Relaxed point defects in Pd2Te (Pnma)

Each is one defect in a periodic cell, named by the atoms that it adds and removes. Nearby atoms may have rearranged, and its site needn't be the most stable one. Unless it was free, the lattice is the bulk crystal's, which may come from another functional.

One interstitial H atom (HPd24Te12), relaxed in r2SCAN with the lattice free:
37
Lattice="0.1534 4.0022 6.6637 8.8012 0.3718 0.0028 0.313 7.8352 -6.5587" pbc="T T T"
Te 7.831 7.258 -5.005
Te 3.348 7.015 -4.846
Pd 5.394 8.769 -4.28
Pd 1.249 6.835 -3.283
Pd 7.904 5.318 -3.21
Pd 8.019 9.298 -3.2
Pd 3.793 3.187 -2.207
Pd 3.94 7.115 -2.222
Te 5.754 5.062 -1.707
Te 5.902 8.98 -1.655
Te 1.385 4.881 -1.522
Te 1.479 8.815 -1.482
Pd 8.22 3.418 -1.016
Pd 8.34 7.3 -0.993
Pd 8.46 11.278 -0.967
Pd 3.33 1.235 -0.006
Pd 3.538 5.166 -0.018
Pd 3.633 9.077 0.017
Pd 5.554 3.006 0.059
Pd 5.691 7.01 0.119
Pd 5.808 10.902 0.139
H 5.886 1.676 1.027
Pd 0.652 0.943 1.077
Pd 0.894 4.949 1.12
Pd 0.988 8.839 1.146
Te 7.737 3.487 1.598
Te 7.827 7.361 1.636
Te 3.218 3.209 1.783
Te 3.454 7.097 1.821
Pd 5.293 5.001 2.249
Pd 5.386 9.001 2.335
Pd 1.09 2.944 3.321
Pd 1.307 6.889 3.342
Pd 7.914 5.453 3.444
Pd 3.744 3.245 4.413
Te 5.725 5.069 4.872
Te 1.345 4.934 5.13

One interstitial He atom (HePd48Te24), relaxed in r2SCAN with the lattice free:
73
Lattice="-8.8036 0.1255 -6.6641 17.6332 -0.2082 -0.0313 0.1267 -11.751 0.0383" pbc="T T T"
Pd 5.473 -8.735 -6.655
Pd 3.301 -6.954 -6.654
Pd -5.276 -2.918 -6.657
Pd 5.474 -5.067 -6.591
Pd 5.547 -0.897 -6.613
Pd 9.612 -3.084 -5.754
Pd 0.878 -3.181 -5.681
Pd 0.716 -10.665 -5.643
Pd 9.511 -6.931 -5.614
Pd 9.683 -10.563 -5.501
Pd 0.704 -7.295 -5.477
Te -0.892 -1.168 -5.311
Te 7.804 -0.98 -5.271
Te -1.046 -5.085 -5.227
Te 7.593 -8.853 -5.07
Te 7.655 -4.95 -5.115
Te -1.316 -9.054 -5.023
Te -5.674 -8.864 -4.982
Te -5.696 -4.93 -5.03
Te 3.253 -4.917 -4.951
Te 3.097 -8.894 -4.883
Te -5.53 -0.976 -4.921
Te 3.352 -1.023 -4.892
He -3.453 -7.091 -4.633
Pd 5.209 -10.649 -4.489
Pd -3.694 -10.629 -4.395
Pd 5.051 -6.976 -4.363
Pd 5.126 -3.054 -4.384
Pd -3.142 -1.634 -4.026
Pd -3.385 -4.395 -3.888
Pd 7.821 -2.894 -3.477
Pd 1.125 -1.054 -3.489
Pd 9.936 -0.964 -3.521
Pd 1.147 -5.159 -3.404
Pd 9.865 -4.899 -3.447
Pd -0.871 -3.169 -3.377
Pd -1.075 -11.137 -3.271
Pd 7.852 -10.856 -3.305
Pd 9.937 -8.695 -3.292
Pd -1.001 -7.004 -3.275
Pd 7.743 -6.876 -3.27
Pd 1.025 -9.093 -3.243
Pd 12.223 -6.064 -2.571
Pd 3.73 -8.963 -2.29
Pd 12.62 -8.959 -2.345
Pd 3.797 -4.921 -2.295
Pd 3.73 -1.251 -2.251
Pd 12.478 -1.091 -2.182
Te 5.65 -10.909 -1.893
Te 14.454 -10.855 -1.767
Te 5.589 -7.03 -1.759
Te 14.517 -6.99 -1.813
Te 5.777 -3.05 -1.775
Te 1.388 -3.096 -1.69
Te 14.617 -3.14 -1.687
Te 10.232 -2.928 -1.685
Te 10.126 -10.777 -1.621
Te 1.133 -11.001 -1.456
Te 1.14 -7.045 -1.549
Te 9.857 -6.806 -1.437
Pd 8.228 -1.122 -1.254
Pd 8.115 -4.673 -1.213
Pd -0.723 -1.391 -1.184
Pd -0.721 -9.015 -1.018
Pd 8.142 -8.945 -1.035
Pd -0.641 -4.921 -1.044
Pd 3.386 -11.026 -0.106
Pd 5.439 -9.048 -0.059
Pd 3.356 -7.001 -0.118
Pd 12.337 -3.071 -0.072
Pd 5.585 -0.986 -0.064
Pd 12.217 -10.938 -0.017
Pd 5.509 -5.072 -0.022

One interstitial O atom (OPd48Te24), relaxed in r2SCAN with the lattice free:
73
Lattice="-8.788 -0.0196 6.6453 -17.5798 -0.1011 -0.0056 -0.0649 -11.7888 -0.0549" pbc="T T T"
Pd -5.542 -11.04 -0.017
Pd -12.218 -9.146 0.019
Pd -3.447 -9.09 0.035
Pd -14.258 -7.136 -0.034
Pd -12.14 -1.246 0.049
Pd -3.328 -5.025 0.117
Pd -3.333 -1.169 0.053
Pd -16.944 -10.74 1.006
Pd -8.206 -10.68 1.03
Pd -16.957 -6.857 0.988
Pd -8.087 -6.798 1.041
Pd -8.106 -2.809 1.028
Pd -16.876 -2.895 1.058
Te -10.059 -8.684 1.518
Te -9.977 -4.801 1.52
Te -14.651 -9.208 1.574
Te -18.893 -8.779 1.576
Te -18.745 -4.865 1.558
Te -18.776 -0.935 1.563
Te -10.023 -0.861 1.572
Te -5.682 -8.996 1.706
Te -14.404 -1.257 1.749
Te -14.299 -5.157 1.767
Te -5.583 -5.067 1.757
Te -5.656 -1.175 1.77
Pd -12.209 -6.89 1.909
Pd -12.591 -11.112 2.18
Pd -3.796 -11.033 2.242
Pd -3.729 -7.075 2.236
Pd -12.488 -3.182 2.266
Pd -3.732 -3.038 2.277
Pd -16.66 -8.742 3.219
Pd -16.47 -4.903 3.232
Pd -7.721 -4.749 3.248
Pd -18.7 -10.778 3.335
Pd -9.953 -10.639 3.312
Pd -7.807 -8.714 3.254
Pd -18.607 -2.913 3.346
Pd -9.831 -2.841 3.345
Pd -16.525 -0.915 3.285
Pd -7.785 -0.853 3.264
Pd -18.676 -6.772 3.382
Pd -9.814 -6.685 3.383
O -12.781 -8.017 3.638
Pd -14.195 -9.479 4.306
Pd -22.705 -9.089 4.32
Pd -22.67 -5.166 4.377
Pd -13.807 -5.046 4.432
Pd -22.693 -1.263 4.389
Pd -13.865 -1.169 4.39
Te -20.836 -11.084 4.844
Te -12.044 -11.034 4.854
Te -20.817 -7.171 4.866
Te -20.743 -3.163 4.86
Te -11.936 -3.132 4.895
Te -7.703 -10.695 5.011
Te -11.814 -7.061 5.049
Te -16.343 -6.849 5.049
Te -7.559 -6.744 5.033
Te -16.331 -2.908 5.036
Te -16.454 -10.76 5.05
Te -7.552 -2.817 5.068
Pd -18.311 -8.775 5.549
Pd -9.59 -8.699 5.572
Pd -18.163 -4.858 5.555
Pd -9.458 -4.77 5.588
Pd -18.278 -1.012 5.581
Pd -9.47 -0.89 5.59
Pd -23.116 -11.15 6.467
Pd -14.189 -7.033 6.557
Pd -20.842 -5.136 6.558
Pd -23.014 -3.244 6.603
Pd -14.234 -3.127 6.612

One interstitial C atom (CPd48Te24), relaxed in r2SCAN with the lattice free:
73
Lattice="-8.8399 0.008 -6.6208 17.7141 -0.0177 -0.0439 0.0014 -11.7481 -0.0021" pbc="T T T"
Pd -3.385 -8.803 -6.586
Pd 5.483 -8.828 -6.613
Pd -3.385 -4.934 -6.587
Pd 5.482 -4.922 -6.614
Pd 5.542 -1.004 -6.563
Pd 3.397 -6.878 -6.518
Pd -3.292 -0.996 -6.546
Pd 0.523 -6.874 -5.737
Pd 9.532 -10.777 -5.642
Pd 0.698 -10.709 -5.599
Pd 9.479 -6.879 -5.611
Pd 0.694 -3.03 -5.6
Pd 9.529 -2.985 -5.641
Te -1.111 -0.995 -5.092
Te 7.705 -1.006 -5.09
Te -5.622 -8.889 -4.955
Te -1.271 -8.88 -5.021
Te 7.616 -8.811 -5.048
Te 7.616 -4.951 -5.047
Te -5.622 -4.851 -4.954
Te -1.268 -4.862 -5.023
Te 3.215 -8.9 -4.868
Te 3.217 -4.857 -4.867
Te 3.277 -1.004 -4.887
Te -5.572 -0.995 -4.837
Pd -3.71 -10.759 -4.357
Pd 5.133 -10.78 -4.373
Pd 5.178 -6.871 -4.401
Pd -3.711 -2.979 -4.357
Pd 5.13 -2.977 -4.372
Pd -3.805 -6.867 -4.328
Pd 9.914 -8.873 -3.471
Pd 9.913 -4.89 -3.468
Pd 1.044 -8.795 -3.387
Pd 1.043 -4.946 -3.388
Pd 1.122 -0.998 -3.384
Pd 9.959 -1.01 -3.419
Pd 7.82 -10.807 -3.288
Pd -1.068 -6.87 -3.288
Pd 7.817 -2.955 -3.286
Pd -1.025 -10.835 -3.246
Pd -1.026 -2.906 -3.245
Pd 7.841 -6.884 -3.074
Pd 3.725 -8.922 -2.253
Pd 12.621 -8.938 -2.343
Pd 3.721 -4.837 -2.251
Pd 12.619 -4.831 -2.341
Pd 3.816 -1.001 -2.273
Pd 12.65 -1.011 -2.267
Te 10.843 -6.884 -2.039
Te 14.541 -10.817 -1.765
Te 5.482 -6.877 -1.801
Te 14.573 -6.883 -1.767
Te 14.541 -2.951 -1.765
Te 5.684 -10.801 -1.75
Te 5.682 -2.953 -1.748
Te 1.227 -10.775 -1.581
Te 10.085 -10.805 -1.6
Te 1.155 -6.871 -1.563
Te 1.225 -2.97 -1.58
Te 10.085 -2.961 -1.6
Pd 8.192 -8.807 -1.057
C 8.907 -6.883 -1.13
Pd 8.192 -4.96 -1.06
Pd 8.22 -1.008 -1.09
Pd -0.689 -8.85 -1.031
Pd -0.691 -4.895 -1.032
Pd -0.64 -0.998 -1.049
Pd 3.38 -10.878 -0.078
Pd 12.235 -10.831 -0.081
Pd 3.307 -6.879 -0.068
Pd 3.378 -2.878 -0.078
Pd 12.233 -2.94 -0.08

One interstitial N atom (NPd48Te24), relaxed in r2SCAN with the lattice free:
73
Lattice="-8.8406 0 6.6578 -17.6939 0 -0.0182 0 -11.7269 0" pbc="T T T"
Pd -12.217 -4.91 0.011
Pd -3.359 -4.885 0.018
Pd -14.319 -2.931 -0.012
Pd -12.217 -0.953 0.011
Pd -3.359 -0.978 0.018
Pd -8.212 -2.931 1.042
Pd -8.121 -10.993 1.053
Pd -17.022 -10.712 1.058
Pd -17.022 -6.878 1.058
Pd -8.121 -6.597 1.053
Pd -17.026 -2.931 1.076
Te -9.55 -8.795 1.494
Te -18.946 -8.795 1.552
Te -18.921 -4.88 1.551
Te -10.109 -4.842 1.576
Te -18.921 -0.983 1.551
Te -10.109 -1.021 1.576
Te -14.796 -8.795 1.69
N -11.574 -8.795 1.756
Te -5.57 -8.795 1.753
Te -14.399 -4.928 1.773
Te -5.641 -4.886 1.752
Te -5.641 -0.977 1.752
Te -14.399 -0.934 1.773
Pd -3.727 -10.778 2.202
Pd -12.581 -10.599 2.213
Pd -12.581 -6.991 2.213
Pd -3.727 -6.811 2.202
Pd -3.734 -2.931 2.232
Pd -12.579 -2.931 2.252
Pd -16.606 -4.868 3.238
Pd -16.606 -0.995 3.238
Pd -7.77 -4.804 3.308
Pd -7.77 -1.059 3.308
Pd -18.764 -10.79 3.368
Pd -9.857 -10.788 3.369
Pd -16.741 -8.795 3.358
Pd -7.696 -8.795 3.361
Pd -18.764 -6.8 3.368
Pd -9.857 -6.802 3.369
Pd -18.756 -2.931 3.365
Pd -9.934 -2.931 3.416
Pd -22.735 -8.795 4.346
Pd -13.996 -8.795 4.329
Pd -13.94 -4.96 4.394
Pd -22.804 -4.863 4.379
Pd -22.804 -1 4.379
Pd -13.94 -0.902 4.394
Te -20.939 -10.805 4.805
Te -20.939 -6.784 4.805
Te -12.045 -10.744 4.872
Te -12.045 -6.846 4.872
Te -20.92 -2.931 4.865
Te -12.119 -2.931 4.878
Te -16.475 -10.801 5.067
Te -7.669 -10.808 5.108
Te -16.475 -6.789 5.067
Te -7.669 -6.782 5.108
Te -16.485 -2.931 5.062
Te -7.59 -2.931 5.14
Pd -18.422 -8.795 5.564
Pd -9.514 -8.795 5.587
Pd -18.367 -4.84 5.584
Pd -9.503 -4.839 5.627
Pd -18.367 -1.023 5.584
Pd -9.503 -1.024 5.627
Pd -21.065 -8.795 6.509
Pd -23.188 -10.715 6.569
Pd -14.334 -10.724 6.59
Pd -23.188 -6.875 6.569
Pd -14.334 -6.866 6.59
Pd -14.351 -2.931 6.604
Pd -12.208 -8.795 6.651

One interstitial F atom (FPd48Te24), relaxed in r2SCAN with the lattice free:
73
Lattice="-8.8485 0.0502 6.6149 -17.7127 -0.0591 -0.0419 -0.0295 -11.766 -0.1451" pbc="T T T"
Pd -14.225 -10.821 -0.149
Pd -5.5 -10.781 -0.109
Pd -12.158 -8.865 -0.059
Pd -3.514 -4.862 -0.059
Pd -3.338 -8.852 -0.045
Pd -12.28 -1.178 0.048
Pd -3.506 -1.178 0.091
Pd -16.48 -9.086 0.17
Pd -16.805 -11.796 0.6
Pd -8.21 -10.763 0.833
Pd -8.184 -6.703 0.98
Pd -17.073 -6.509 0.954
Pd -17.22 -2.891 1.031
Pd -8.338 -2.856 1.074
Te -18.851 -8.729 1.293
Te -9.937 -8.74 1.338
Te -19.115 -4.852 1.506
Te -10.253 -4.835 1.493
Te -14.718 -4.999 1.614
Te -5.833 -4.975 1.643
Te -19.101 -0.932 1.568
Te -10.146 -0.845 1.568
Te -14.249 -8.901 1.739
Te -5.51 -8.859 1.679
Te -5.69 -1.032 1.745
Te -14.478 -1.074 1.789
Pd -3.681 -10.874 2.148
Pd -3.78 -6.774 2.144
Pd -12.702 -3.251 2.1
Pd -12.573 -10.97 2.18
Pd -12.688 -6.744 2.179
Pd -3.924 -3.125 2.199
Pd -18.655 -10.653 3.044
Pd -7.699 -8.722 3.046
Pd -16.556 -8.712 3.073
Pd -9.908 -10.701 3.162
Pd -18.803 -6.934 3.212
Pd -9.986 -6.78 3.193
Pd -16.802 -4.778 3.221
Pd -7.94 -4.74 3.204
Pd -7.873 -0.987 3.216
Pd -10.107 -2.851 3.32
Pd -16.707 -1.092 3.309
Pd -18.975 -2.876 3.358
Pd -22.788 -8.927 4.25
Pd -22.99 -5.077 4.231
Pd -14.105 -4.975 4.257
Pd -22.9 -0.81 4.33
Pd -13.925 -8.848 4.351
Pd -14.066 -0.794 4.429
F -9.902 -8.813 4.463
Te -20.803 -10.848 4.746
Te -20.96 -6.896 4.724
Te -12.31 -2.918 4.733
Te -12.044 -10.871 4.83
Te -16.431 -10.767 4.823
Te -7.403 -10.789 4.786
Te -12.126 -6.78 4.809
Te -21.205 -2.971 4.757
Te -16.538 -6.8 4.942
Te -7.65 -6.724 4.949
Te -16.757 -2.948 5.106
Te -7.892 -2.872 5.078
Pd -18.366 -8.871 5.34
Pd -18.529 -4.998 5.48
Pd -9.68 -4.881 5.494
Pd -9.764 -0.939 5.458
Pd -18.485 -0.749 5.528
Pd -23.252 -6.984 6.457
Pd -14.381 -6.893 6.471
Pd -21.213 -4.955 6.492
Pd -23.374 -2.937 6.48
Pd -14.541 -2.933 6.483
